Relaxed surfaces of LaRhO3 (Pnma)

Miller indices refer to the conventional cell with roughly a = 5.7 Å, b = 7.9 Å, c = 5.5 Å. A slab's termination, or an adsorbate's site, needn't be the most stable one. Unless it was free, the lattice is the bulk crystal's, which may come from another functional.

A (010) slab (16 La, 48 O and 16 Rh atoms), relaxed in r2SCAN+rVV10:
80
Lattice="5.7234 0 0 0 11.0092 0 0 0 31.406" pbc="T T F"
O 5.071 2.944 7.533
O 5.071 8.449 7.533
Rh 3.402 2.885 8.077
Rh 3.402 8.39 8.077
O 2.079 4.171 8.241
O 2.079 9.676 8.241
La 0.371 2.928 9.688
La 0.371 8.432 9.688
O 5.61 0.523 9.789
O 2.731 2.246 9.792
O 5.61 6.028 9.789
O 2.731 7.75 9.792
La 3.236 5.486 9.865
La 3.236 10.991 9.865
O 4.58 3.889 11.315
O 4.58 9.393 11.315
O 1.712 4.494 11.366
O 1.712 9.999 11.366
Rh 5.715 0.085 11.748
Rh 2.864 2.808 11.748
Rh 5.715 5.589 11.748
Rh 2.864 8.312 11.748
O 1.147 1.747 12.144
O 1.147 7.252 12.144
O 3.998 1.133 12.153
O 3.998 6.638 12.153
La 2.497 0.144 13.749
La 5.379 2.736 13.722
O 2.989 3.343 13.706
La 2.497 5.649 13.749
La 5.379 8.241 13.722
O 2.989 8.848 13.706
O 0.128 5.033 13.754
O 0.128 10.538 13.754
O 4.01 1.13 15.315
O 1.141 1.737 15.316
O 4.01 6.634 15.315
O 1.141 7.241 15.316
Rh 0 0.053 15.715
Rh 2.862 2.806 15.691
Rh 0 5.558 15.715
Rh 2.862 8.31 15.691
O 4.575 3.882 16.091
O 1.721 4.489 16.09
O 4.575 9.387 16.091
O 1.721 9.994 16.09
O 5.596 0.591 17.7
O 2.734 2.281 17.652
La 0.364 2.896 17.657
La 3.206 5.488 17.684
O 5.596 6.096 17.7
O 2.734 7.786 17.652
La 0.364 8.401 17.657
La 3.206 10.993 17.684
O 4.587 3.886 19.253
O 1.715 4.5 19.262
O 4.587 9.39 19.253
O 1.715 10.004 19.262
Rh 5.721 0.056 19.658
Rh 2.87 2.837 19.658
Rh 5.721 5.56 19.658
Rh 2.87 8.342 19.658
O 1.149 1.742 20.04
O 1.149 7.247 20.04
O 4.005 1.136 20.091
O 4.005 6.641 20.091
La 5.349 2.734 21.541
La 5.349 8.239 21.541
O 2.975 3.275 21.617
O 0.131 4.998 21.614
O 2.975 8.78 21.617
O 0.131 10.503 21.614
La 2.491 0.176 21.718
La 2.491 5.68 21.718
O 0.782 1.419 23.165
O 0.782 6.923 23.165
Rh 5.183 0.133 23.329
Rh 5.183 5.638 23.329
O 3.514 0.192 23.873
O 3.514 5.697 23.873

A (100) slab (12 La, 36 O and 12 Rh atoms), relaxed in r2SCAN+rVV10 with the first 24 atoms held:
60
Lattice="5.5046 0 0 0 7.883 0 0 0 32.2422" pbc="T T F"
O 3.827 0.387 12.975
O 3.827 3.554 12.975
O 1.075 4.329 13.543
O 1.075 7.496 13.543
La 5.42 1.971 14.341
O 3.283 5.912 14.563
Rh 2.752 0 14.69
Rh 2.752 3.941 14.69
O 2.221 1.971 14.818
La 0.084 5.912 15.04
O 4.429 0.387 15.837
O 4.429 3.554 15.837
O 1.677 4.329 16.405
O 1.677 7.496 16.405
La 2.837 1.971 17.202
O 4.974 5.912 17.424
Rh 0 0 17.552
Rh 0 3.941 17.552
O 0.531 1.971 17.679
La 2.668 5.912 17.901
O 3.827 0.387 18.699
O 3.827 3.554 18.699
O 1.075 4.329 19.267
O 1.075 7.496 19.267
O 0.852 4.091 7.98
O 0.852 7.733 7.98
La 5.429 1.971 8.594
O 3.08 5.912 8.808
Rh 2.517 4.024 9.03
Rh 2.517 7.8 9.03
O 2.149 1.971 9.127
La 5.465 5.912 9.159
O 4.366 0.377 10.105
O 4.366 3.565 10.105
O 1.707 4.273 10.802
O 1.707 7.552 10.802
La 2.851 1.971 11.471
O 4.981 5.912 11.591
Rh 5.484 0.003 11.794
Rh 5.484 3.939 11.794
O 0.503 1.971 11.948
La 2.701 5.912 12.205
La 5.453 1.971 20.037
O 3.256 5.912 20.294
Rh 2.732 3.944 20.448
Rh 2.732 7.88 20.448
O 2.228 1.971 20.651
La 0.098 5.912 20.771
O 4.459 0.331 21.44
O 4.459 3.61 21.44
O 1.614 4.318 22.137
O 1.614 7.506 22.137
La 2.713 1.971 23.083
O 4.902 5.912 23.115
Rh 5.269 0.083 23.212
Rh 5.269 3.859 23.212
O 0.328 1.971 23.434
La 2.677 5.912 23.648
O 3.604 0.15 24.262
O 3.604 3.792 24.262

A (121) slab (24 La, 72 O and 24 Rh atoms), relaxed in r2SCAN+rVV10 with the first 46 atoms held:
120
Lattice="7.9409 0 0 -0.3094 11.185 0 0 0 32.0024" pbc="T T F"
O 7.76 1.047 12.944
O 0.491 6.668 12.916
O 4.43 9.931 12.998
O 7.636 3.921 13.412
O 4.616 1.621 13.466
O 3.634 7.185 13.494
O 7.665 9.389 13.537
O 1.989 11.132 14.037
La 1.869 8.53 14.389
La 5.723 8.444 14.475
O 2.136 4.952 14.62
Rh 0.155 5.519 14.603
Rh 4.125 5.519 14.603
O 6.114 6.086 14.586
Rh 0 11.112 14.603
Rh 3.97 11.112 14.603
La 2.528 2.594 14.731
La 6.381 2.508 14.817
O 5.952 11.091 15.17
O 0.586 1.65 15.669
O 4.616 3.853 15.712
O 3.634 9.417 15.741
O 0.615 7.117 15.794
O 3.82 1.107 16.209
O 7.76 4.371 16.29
O 3.849 6.574 16.333
O 0.491 9.992 16.262
O 6.114 8.318 16.833
La 5.994 5.716 17.186
La 1.907 5.629 17.271
O 6.261 2.138 17.416
Rh 0.309 2.704 17.399
Rh 4.28 2.704 17.399
O 2.299 3.271 17.382
Rh 0.155 8.297 17.399
Rh 4.125 8.297 17.399
La 6.343 10.965 17.527
La 2.256 10.878 17.613
O 2.136 8.276 17.966
O 0.8 1.038 18.508
O -0.181 6.602 18.537
O 4.401 10.02 18.465
O 4.74 4.302 18.59
O 7.636 9.477 19.005
O 3.944 1.556 19.086
O 4.616 7.177 19.058
O 3.908 1.832 8.003
O -0.081 3.712 7.993
O 4.047 7.376 8.063
O -0.187 9.24 8.087
O 2.021 5.479 8.477
La 1.976 2.861 8.797
La 5.864 2.922 8.875
O 6.17 0.53 9.043
La 2.086 8.338 9.031
Rh 4.174 0.164 9.079
Rh 0.136 5.384 9.078
Rh 3.895 5.689 9.091
La 6.041 8.119 9.138
Rh -0.14 10.942 9.089
O 1.883 10.672 9.159
O 5.98 5.527 9.507
O 0.281 7.209 10.082
O 4.329 9.536 10.102
O 0.572 1.561 10.174
O 3.64 3.872 10.155
O 3.476 6.743 10.696
O 3.841 1.016 10.809
O 0.426 4.466 10.793
O 7.491 10.007 10.799
O 6.104 2.768 11.223
La 5.998 0.158 11.603
La 1.883 0.073 11.693
Rh 0.148 2.729 11.795
Rh 4.122 2.747 11.793
O 5.965 7.783 11.779
Rh 0.026 8.31 11.785
Rh 3.987 8.354 11.768
O 2.003 8.896 11.765
La 6.314 5.436 11.911
La 2.249 5.315 12.06
O 2.132 2.714 12.364
O 4.401 4.448 12.884
O 0.034 3.775 19.118
O 2.303 5.509 19.638
La 2.186 2.908 19.943
La 6.061 2.787 20.091
O 6.41 0.441 20.224
Rh 0.313 5.477 20.209
Rh 4.286 5.494 20.207
O 2.123 10.513 20.237
Rh 0.138 11.054 20.234
Rh 4.099 11.099 20.218
La 2.552 8.151 20.309
La 6.377 8.066 20.399
O 6.271 5.456 20.78
O 4.008 3.758 21.21
O 0.594 7.208 21.194
O 4.575 9.402 21.203
O 0.958 1.481 21.306
O 0.795 4.352 21.847
O 3.863 6.662 21.828
O 4.154 1.015 21.92
O -0.204 9.873 21.9
O 6.396 2.696 22.495
O 2.243 8.737 22.843
La 6.335 0.105 22.865
Rh 0.54 2.535 22.911
Rh 4.299 2.84 22.924
Rh 0.261 8.06 22.923
Rh 4.266 8.467 22.913
O 6.206 7.694 22.959
La 2.039 11.071 22.971
La 6.512 5.301 23.128
La 2.459 5.362 23.205
O 2.414 2.744 23.526
O 0.387 0.847 23.939
O 4.312 10.168 23.915
O 4.515 4.512 24.01
O 0.527 6.392 23.999

A (001) slab (12 La, 36 O and 12 Rh atoms), relaxed in r2SCAN+rVV10 with the first 26 atoms held:
60
Lattice="5.7234 0 0 0 7.883 0 0 0 31.5518" pbc="T T F"
O 0.127 5.912 12.178
O 1.715 0.387 12.723
O 1.715 3.554 12.723
O 4.577 0.387 13.325
O 4.577 3.554 13.325
O 2.989 5.912 13.869
La 0.35 1.971 14.315
Rh 2.862 0 14.4
Rh 2.862 3.941 14.4
La 5.374 5.912 14.484
O 2.734 1.971 14.931
O 1.147 4.329 15.475
O 1.147 7.496 15.475
O 4.009 4.329 16.077
O 4.009 7.496 16.077
O 5.596 1.971 16.621
La 2.512 5.912 17.068
Rh 0 0 17.152
La 3.211 1.971 17.236
Rh 0 3.941 17.152
O 0.127 5.912 17.683
O 1.715 0.387 18.227
O 1.715 3.554 18.227
O 4.577 0.387 18.829
O 4.577 3.554 18.829
O 2.989 5.912 19.374
O 4.791 0.157 7.981
O 4.791 3.784 7.981
O 3.04 5.912 8.47
La 0.219 1.971 8.803
La 5.482 5.912 8.799
Rh 3.084 3.974 9.004
Rh 3.084 7.85 9.004
O 2.697 1.971 9.263
O 1.204 4.309 9.972
O 1.204 7.515 9.972
O 3.995 4.286 10.716
O 3.995 7.538 10.716
O 5.575 1.971 11.099
Rh 0.018 3.943 11.634
La 2.472 5.912 11.558
Rh 0.018 7.882 11.634
La 3.163 1.971 11.693
La 0.301 1.971 19.859
Rh 2.88 3.943 19.918
Rh 2.88 7.882 19.918
La 5.334 5.912 19.994
O 2.713 1.971 20.452
O 1.133 4.286 20.836
O 1.133 7.538 20.836
O 4.066 4.309 21.58
O 4.066 7.515 21.58
O 5.559 1.971 22.289
Rh 0.222 3.974 22.548
Rh 0.222 7.85 22.548
La 3.08 1.971 22.749
La 2.62 5.912 22.753
O 0.178 5.912 23.081
O 1.929 0.157 23.571
O 1.929 3.784 23.571
